Relaxed surfaces of TbScTe (P4/nmm)

Miller indices refer to the conventional cell with roughly a = 4.2 Å, c = 8.3 Å. A slab's termination, or an adsorbate's site, needn't be the most stable one. Unless it was free, the lattice is the bulk crystal's, which may come from another functional.

A (001) slab (4 Sc, 4 Tb and 4 Te atoms), relaxed in PBEsol:
12
Lattice="4.1916 0 0 0 4.1916 0 0 0 29.6384" pbc="T T F"
Tb 3.144 3.144 8.069
Te 1.048 1.048 8.475
Sc 3.144 1.048 10.656
Sc 1.048 3.144 10.656
Te 3.144 3.144 12.829
Tb 1.048 1.048 13.682
Tb 3.144 3.144 15.957
Te 1.048 1.048 16.81
Sc 3.144 1.048 18.982
Sc 1.048 3.144 18.982
Te 3.144 3.144 21.163
Tb 1.048 1.048 21.569

A (100) slab (12 Sc, 12 Tb and 12 Te atoms), relaxed in PBEsol:
36
Lattice="4.1916 0 0 0 16.549 0 0 0 25.8591" pbc="T T F"
Sc 1.048 8.094 7.539
Sc 1.048 16.369 7.539
Te 3.144 2.08 7.575
Te 3.144 10.354 7.575
Tb 3.144 5.287 7.764
Tb 3.144 13.561 7.764
Tb 1.048 2.944 9.706
Sc 3.144 8.249 9.72
Tb 1.048 11.219 9.706
Sc 3.144 16.524 9.72
Te 1.048 6.102 9.829
Te 1.048 14.377 9.829
Te 3.144 2.145 11.846
Te 3.144 10.42 11.846
Tb 3.144 5.285 11.894
Sc 1.048 8.263 11.877
Tb 3.144 13.56 11.894
Sc 1.048 16.537 11.877
Sc 3.144 0.012 13.982
Tb 1.048 2.989 13.965
Te 1.048 6.129 14.013
Sc 3.144 8.286 13.982
Tb 1.048 11.264 13.965
Te 1.048 14.404 14.013
Te 3.144 2.173 16.03
Te 3.144 10.447 16.03
Sc 1.048 0.025 16.139
Sc 1.048 8.3 16.139
Tb 3.144 5.33 16.153
Tb 3.144 13.605 16.153
Tb 1.048 2.988 18.095
Tb 1.048 11.262 18.095
Sc 3.144 0.18 18.32
Te 1.048 6.195 18.284
Sc 3.144 8.455 18.32
Te 1.048 14.469 18.284

A (111) slab (16 Sc, 16 Tb and 16 Te atoms), relaxed in PBEsol:
48
Lattice="5.9278 0 0 0 17.5787 0 0 0 25.0968" pbc="T T F"
Te 2.964 2.721 7.617
Te 0 11.511 7.617
Tb 0 3.294 8.157
Tb 2.964 12.084 8.157
Sc 1.455 0.167 8.3
Sc 4.473 0.167 8.3
Sc 1.509 8.956 8.3
Sc 4.419 8.956 8.3
Te 0 6.33 8.814
Te 2.964 15.12 8.814
Tb 2.964 5.613 8.872
Tb 0 14.402 8.872
Te 0 1.536 10.545
Te 2.964 10.325 10.545
Tb 2.964 2.341 10.728
Tb 0 11.13 10.728
Sc 1.481 7.789 11.114
Sc 4.447 7.789 11.114
Sc 1.483 16.578 11.114
Sc 4.445 16.578 11.114
Tb 0 4.552 11.501
Tb 2.964 13.342 11.501
Te 2.964 5.278 11.875
Te 0 14.067 11.875
Te 2.964 0.513 13.222
Te 0 9.302 13.222
Tb 0 1.238 13.596
Tb 2.964 10.028 13.596
Sc 1.483 6.792 13.982
Sc 4.445 6.792 13.982
Sc 1.481 15.581 13.982
Sc 4.447 15.581 13.982
Tb 2.964 3.45 14.369
Tb 0 12.24 14.369
Te 0 4.255 14.552
Te 2.964 13.045 14.552
Tb 2.964 0.178 16.225
Tb 0 8.967 16.225
Te 2.964 8.25 16.283
Te 0 17.039 16.283
Sc 1.455 5.624 16.797
Sc 4.473 5.624 16.797
Sc 1.509 14.413 16.797
Sc 4.419 14.413 16.797
Tb 0 2.497 16.94
Tb 2.964 11.286 16.94
Te 2.964 3.069 17.48
Te 0 11.859 17.48

A (101) slab (12 Sc, 12 Tb and 12 Te atoms), relaxed in PBEsol with the first 12 atoms held:
36
Lattice="4.1916 0 0 0 18.5513 0 0 0 25.6959" pbc="T T F"
Sc 1.048 5.961 11.429
Sc 1.048 15.236 11.429
Tb 1.048 2.345 11.947
Tb 1.048 11.62 11.947
Tb 3.144 8.63 12.781
Tb 3.144 17.905 12.781
Sc 3.144 5.014 13.299
Sc 3.144 14.289 13.299
Te 3.144 2.156 14.201
Te 3.144 11.432 14.201
Te 1.048 6.924 14.267
Te 1.048 16.2 14.267
Sc 1.048 8.12 7.659
Sc 1.048 17.396 7.659
Tb 1.048 4.467 8.273
Tb 1.048 13.743 8.273
Tb 3.144 1.267 8.996
Tb 3.144 10.542 8.996
Sc 3.144 6.912 9.467
Sc 3.144 16.188 9.467
Te 3.144 4.059 10.496
Te 1.048 8.821 10.535
Te 3.144 13.335 10.496
Te 1.048 18.097 10.535
Sc 1.048 4.003 15.147
Sc 1.048 13.278 15.147
Tb 1.048 0.448 15.662
Tb 1.048 9.724 15.662
Tb 3.144 6.625 16.538
Tb 3.144 15.901 16.538
Sc 3.144 2.897 17.18
Sc 3.144 12.172 17.18
Te 3.144 0.092 17.83
Te 3.144 9.367 17.83
Te 1.048 4.841 17.963
Te 1.048 14.116 17.963
